Relaxed structures from a DFT study of B on Si's site next to F on C's site in SiC (P63mc); 4H polytype

They can include metastable forms, forms that only their symmetry keeps from distorting, and reference structures, such as a clean host or a free molecule. Many lattices were held, and may come from another functional. Learned potentials proposed many of the starting structures, and made any amorphous part.

A supercell with the defect (1 B, 47 C, 1 F and 47 Si atoms, charge +2), relaxed in r2SCAN:
96
Lattice="9.2337 5.3311 0 -9.2337 5.3311 0 0 5.3311 10.0772" pbc="T T T"
Si -4.606 2.671 0.012
Si -1.548 2.671 0.011
Si 1.531 2.651 0.009
Si -6.188 5.306 0.007
Si -3.077 5.316 0.013
Si 0.034 5.306 0.007
Si 3.138 5.342 0.021
Si 9.176 5.343 0.021
Si 1.549 7.981 0.008
Si -4.768 7.877 0.072
Si -1.382 7.875 0.074
B 6.156 5.781 0.162
C 6.156 5.367 1.75
C -1.534 2.679 1.895
C 1.543 2.672 1.893
C -6.159 5.337 1.892
C -3.077 5.333 1.893
C 0.004 5.337 1.893
C 3.076 5.337 1.895
C -4.604 8.005 1.887
C -1.55 8.005 1.887
C 1.536 8.002 1.893
C 4.613 8.01 1.896
C 0.003 10.667 1.895
Si 0.003 1.783 2.52
Si -4.622 4.449 2.521
Si -1.53 4.449 2.521
Si 1.542 4.447 2.53
Si 4.633 4.481 2.482
Si -6.168 7.106 2.538
Si -3.077 7.098 2.526
Si 0.016 7.106 2.539
Si 3.078 7.114 2.52
Si 6.157 7.124 2.504
Si -1.553 9.812 2.482
Si 1.539 9.778 2.53
C -1.535 4.445 4.415
C 1.536 4.446 4.424
C -6.151 7.113 4.422
C -3.076 7.114 4.413
C -0.002 7.113 4.423
C 3.071 7.106 4.414
C 6.157 7.102 4.4
C -4.605 9.777 4.39
C -1.547 9.777 4.39
C 1.545 9.777 4.423
C 4.617 9.777 4.415
C 0.01 12.436 4.413
Si -3.077 5.341 5.002
Si 3.082 5.327 5.031
Si -7.693 8.002 5.042
Si -4.615 8.004 5.039
Si -1.539 8.005 5.04
Si 1.539 8.002 5.043
Si 4.607 7.991 4.99
Si 7.707 7.99 4.989
Si -3.077 10.658 5.029
Si -0.001 10.659 5.03
Si -0.001 5.338 5.051
Si 3.082 10.67 5.051
C -4.611 7.989 6.934
C -1.544 7.989 6.934
C 1.545 7.995 6.932
C 4.61 7.985 6.925
C -6.156 10.658 6.925
C -3.078 10.659 6.924
C 0.001 10.657 6.924
C 6.156 10.659 6.931
C -1.531 13.315 6.923
C 1.533 13.326 6.932
C -0.015 5.337 6.952
C 3.093 10.669 6.951
Si 6.156 8.877 7.21
Si -4.619 11.528 7.546
Si -1.538 11.528 7.545
Si -1.56 6.221 7.6
Si 1.535 6.218 7.561
Si -6.156 8.878 7.553
Si -3.078 8.884 7.56
Si -0.001 8.879 7.553
Si 3.072 8.896 7.552
Si 1.542 11.55 7.56
Si 4.637 11.552 7.6
Si 0.005 14.226 7.552
C 0.004 8.871 9.45
C -4.623 11.534 9.447
C -1.532 11.534 9.447
C -0.035 14.218 9.45
C -1.672 6.181 9.517
C 1.509 6.209 9.457
C -6.16 8.87 9.45
C -3.078 8.897 9.455
C 3.113 8.887 9.45
C 1.569 11.54 9.456
C 4.75 11.512 9.516
F -3.085 13.918 9.534

A supercell with the defect (1 B, 47 C, 1 F and 47 Si atoms, charge +2), relaxed in HSE06:
96
Lattice="9.2337 5.3311 0 -9.2337 5.3311 0 0 5.3311 10.0772" pbc="T T T"
Si -4.606 2.672 0.012
Si -1.549 2.671 0.012
Si 1.532 2.652 0.008
Si -6.188 5.305 0.007
Si -3.077 5.315 0.012
Si 0.034 5.306 0.007
Si 3.138 5.343 0.02
Si 9.176 5.343 0.021
Si 1.548 7.982 0.008
Si -4.768 7.876 0.072
Si -1.382 7.873 0.074
B 6.156 5.786 0.164
C 6.156 5.369 1.749
C -1.533 2.68 1.896
C 1.543 2.672 1.893
C -6.159 5.338 1.892
C -3.077 5.334 1.894
C 0.004 5.338 1.893
C 3.076 5.337 1.895
C -4.604 8.006 1.888
C -1.55 8.006 1.888
C 1.536 8.003 1.893
C 4.613 8.011 1.896
C 0.003 10.668 1.895
Si 0.003 1.783 2.519
Si -4.622 4.449 2.521
Si -1.53 4.45 2.521
Si 1.542 4.447 2.53
Si 4.634 4.482 2.482
Si -6.168 7.107 2.538
Si -3.077 7.099 2.527
Si 0.016 7.107 2.539
Si 3.077 7.114 2.52
Si 6.157 7.125 2.504
Si -1.553 9.813 2.482
Si 1.539 9.779 2.53
C -1.535 4.445 4.416
C 1.536 4.446 4.424
C -6.151 7.113 4.423
C -3.076 7.115 4.414
C -0.002 7.113 4.423
C 3.071 7.105 4.414
C 6.157 7.102 4.401
C -4.605 9.778 4.39
C -1.547 9.778 4.39
C 1.546 9.777 4.423
C 4.617 9.777 4.415
C 0.011 12.436 4.413
Si -3.077 5.342 5.002
Si 3.081 5.327 5.03
Si -7.692 8.002 5.042
Si -4.614 8.005 5.039
Si -1.539 8.005 5.039
Si 1.539 8.002 5.042
Si 4.606 7.99 4.989
Si 7.708 7.989 4.988
Si -3.077 10.658 5.029
Si -0.001 10.658 5.03
Si -0.002 5.338 5.052
Si 3.082 10.67 5.051
C -4.611 7.989 6.934
C -1.544 7.989 6.935
C 1.545 7.995 6.932
C 4.609 7.985 6.924
C -6.156 10.657 6.924
C -3.078 10.659 6.925
C 0.001 10.657 6.924
C 6.156 10.659 6.931
C -1.531 13.314 6.923
C 1.533 13.326 6.932
C -0.016 5.338 6.953
C 3.094 10.669 6.952
Si 6.156 8.876 7.206
Si -4.619 11.527 7.545
Si -1.537 11.527 7.545
Si -1.561 6.222 7.601
Si 1.535 6.218 7.56
Si -6.156 8.878 7.553
Si -3.078 8.884 7.56
Si -0.001 8.879 7.553
Si 3.071 8.895 7.552
Si 1.542 11.549 7.56
Si 4.637 11.553 7.601
Si 0.006 14.226 7.552
C 0.004 8.871 9.45
C -4.624 11.532 9.447
C -1.532 11.532 9.447
C -0.036 14.219 9.45
C -1.673 6.182 9.518
C 1.509 6.209 9.457
C -6.16 8.869 9.45
C -3.078 8.897 9.455
C 3.113 8.887 9.45
C 1.569 11.54 9.456
C 4.752 11.513 9.518
F -3.084 13.908 9.531

A supercell with the defect (1 B, 47 C, 1 F and 47 Si atoms, charge +2), relaxed in PBEsol:
96
Lattice="9.2337 5.3311 0 -9.2337 5.3311 0 0 5.3311 10.0772" pbc="T T T"
Si -4.604 2.668 0.012
Si -1.55 2.667 0.012
Si 1.53 2.652 0.009
Si -6.187 5.305 0.007
Si -3.077 5.315 0.013
Si 0.034 5.306 0.007
Si 3.138 5.345 0.02
Si 9.176 5.346 0.02
Si 1.549 7.982 0.008
Si -4.778 7.876 0.069
Si -1.375 7.875 0.069
B 6.156 5.781 0.163
C 6.157 5.366 1.743
C -1.533 2.679 1.897
C 1.543 2.673 1.894
C -6.157 5.338 1.892
C -3.077 5.332 1.894
C 0.003 5.338 1.893
C 3.075 5.338 1.896
C -4.601 8.008 1.887
C -1.554 8.008 1.887
C 1.536 8.004 1.894
C 4.613 8.009 1.897
C 0.004 10.668 1.896
Si 0.003 1.783 2.521
Si -4.622 4.448 2.523
Si -1.531 4.449 2.523
Si 1.541 4.448 2.531
Si 4.635 4.484 2.483
Si -6.167 7.108 2.537
Si -3.077 7.097 2.527
Si 0.015 7.108 2.537
Si 3.077 7.114 2.522
Si 6.157 7.123 2.505
Si -1.555 9.814 2.482
Si 1.539 9.779 2.53
C -1.535 4.445 4.417
C 1.535 4.447 4.424
C -6.15 7.113 4.421
C -3.076 7.113 4.415
C -0.003 7.113 4.422
C 3.071 7.106 4.415
C 6.157 7.101 4.402
C -4.605 9.777 4.389
C -1.547 9.777 4.389
C 1.546 9.778 4.424
C 4.617 9.777 4.417
C 0.01 12.436 4.414
Si -3.077 5.338 5.01
Si 3.082 5.327 5.03
Si -7.692 8.002 5.041
Si -4.614 8.005 5.04
Si -1.54 8.005 5.04
Si 1.539 8.002 5.042
Si 4.609 7.992 4.996
Si 7.706 7.99 4.995
Si -3.077 10.658 5.03
Si -0.001 10.658 5.029
Si -0.002 5.339 5.052
Si 3.083 10.67 5.052
C -4.611 7.988 6.934
C -1.545 7.989 6.934
C 1.543 7.994 6.931
C 4.607 7.983 6.928
C -6.157 10.655 6.924
C -3.078 10.658 6.925
C 0.002 10.655 6.923
C 6.156 10.659 6.935
C -1.528 13.313 6.925
C 1.535 13.325 6.93
C -0.016 5.339 6.953
C 3.094 10.67 6.952
Si 6.156 8.874 7.246
Si -4.621 11.527 7.544
Si -1.536 11.526 7.544
Si 0.007 14.226 7.55
Si -1.561 6.222 7.603
Si 1.536 6.218 7.56
Si -6.155 8.877 7.552
Si -3.079 8.884 7.56
Si -0.002 8.878 7.552
Si 3.069 8.895 7.55
Si 1.541 11.549 7.559
Si 4.637 11.553 7.604
C -6.158 8.868 9.45
C 0.002 8.87 9.449
C 3.106 8.891 9.448
C -4.623 11.531 9.445
C -1.533 11.531 9.445
C -0.029 14.222 9.447
C -1.678 6.176 9.52
C 1.51 6.209 9.456
F 6.154 8.611 9.475
C -3.078 8.895 9.455
C 1.569 11.54 9.456
C 4.756 11.506 9.519

A supercell with the defect (1 B, 47 C, 1 F and 47 Si atoms, charge +2), relaxed in RPBE:
96
Lattice="9.2337 5.3311 0 -9.2337 5.3311 0 0 5.3311 10.0772" pbc="T T T"
Si -4.604 2.668 0.012
Si -1.549 2.667 0.012
Si 1.529 2.652 0.008
Si -6.188 5.305 0.007
Si -3.077 5.315 0.013
Si 0.034 5.306 0.007
Si 3.137 5.346 0.02
Si 9.177 5.346 0.02
Si 1.55 7.982 0.008
Si -4.787 7.873 0.071
Si -1.367 7.872 0.071
B 6.156 5.782 0.164
C 6.156 5.365 1.745
C -1.534 2.679 1.897
C 1.543 2.673 1.894
C -6.157 5.338 1.892
C -3.077 5.332 1.894
C 0.003 5.338 1.893
C 3.075 5.338 1.896
C -4.601 8.009 1.886
C -1.554 8.009 1.887
C 1.536 8.004 1.894
C 4.613 8.009 1.897
C 0.004 10.668 1.896
Si 0.003 1.783 2.522
Si -4.622 4.448 2.524
Si -1.531 4.449 2.524
Si 1.541 4.448 2.531
Si 4.635 4.484 2.483
Si -6.168 7.107 2.537
Si -3.077 7.097 2.527
Si 0.015 7.107 2.538
Si 3.078 7.114 2.522
Si 6.157 7.122 2.506
Si -1.554 9.815 2.483
Si 1.539 9.779 2.531
C -1.535 4.445 4.418
C 1.535 4.446 4.424
C -6.15 7.113 4.421
C -3.076 7.113 4.414
C -0.003 7.113 4.422
C 3.071 7.106 4.415
C 6.157 7.101 4.402
C -4.605 9.777 4.389
C -1.547 9.777 4.389
C 1.546 9.778 4.424
C 4.617 9.777 4.417
C 0.01 12.436 4.414
Si -3.076 5.338 5.011
Si 3.082 5.327 5.03
Si -7.692 8.002 5.041
Si -4.614 8.004 5.04
Si -1.54 8.005 5.04
Si 1.539 8.002 5.042
Si 4.609 7.992 4.996
Si 7.706 7.99 4.996
Si -3.077 10.658 5.03
Si -0.001 10.658 5.029
Si -0.002 5.339 5.052
Si 3.083 10.67 5.052
C -4.611 7.988 6.934
C -1.545 7.988 6.935
C 1.543 7.994 6.931
C 4.607 7.983 6.928
C -6.157 10.655 6.924
C -3.078 10.658 6.925
C 0.002 10.655 6.923
C 6.156 10.658 6.936
C -1.528 13.313 6.925
C 1.535 13.325 6.931
C -0.016 5.339 6.953
C 3.094 10.67 6.952
Si 6.156 8.874 7.248
Si -4.621 11.527 7.544
Si -1.536 11.527 7.543
Si 0.008 14.225 7.55
Si -1.561 6.222 7.603
Si 1.535 6.218 7.56
Si -6.155 8.877 7.552
Si -3.079 8.884 7.56
Si -0.002 8.877 7.552
Si 3.069 8.895 7.55
Si 1.541 11.549 7.559
Si 4.637 11.553 7.604
C -6.157 8.868 9.449
C 0.001 8.87 9.449
C 3.104 8.892 9.448
C -4.622 11.531 9.445
C -1.533 11.531 9.445
C -0.026 14.223 9.447
C -1.676 6.176 9.519
C 1.51 6.209 9.456
F 6.154 8.628 9.461
C -3.078 8.895 9.455
C 1.569 11.54 9.456
C 4.754 11.506 9.518
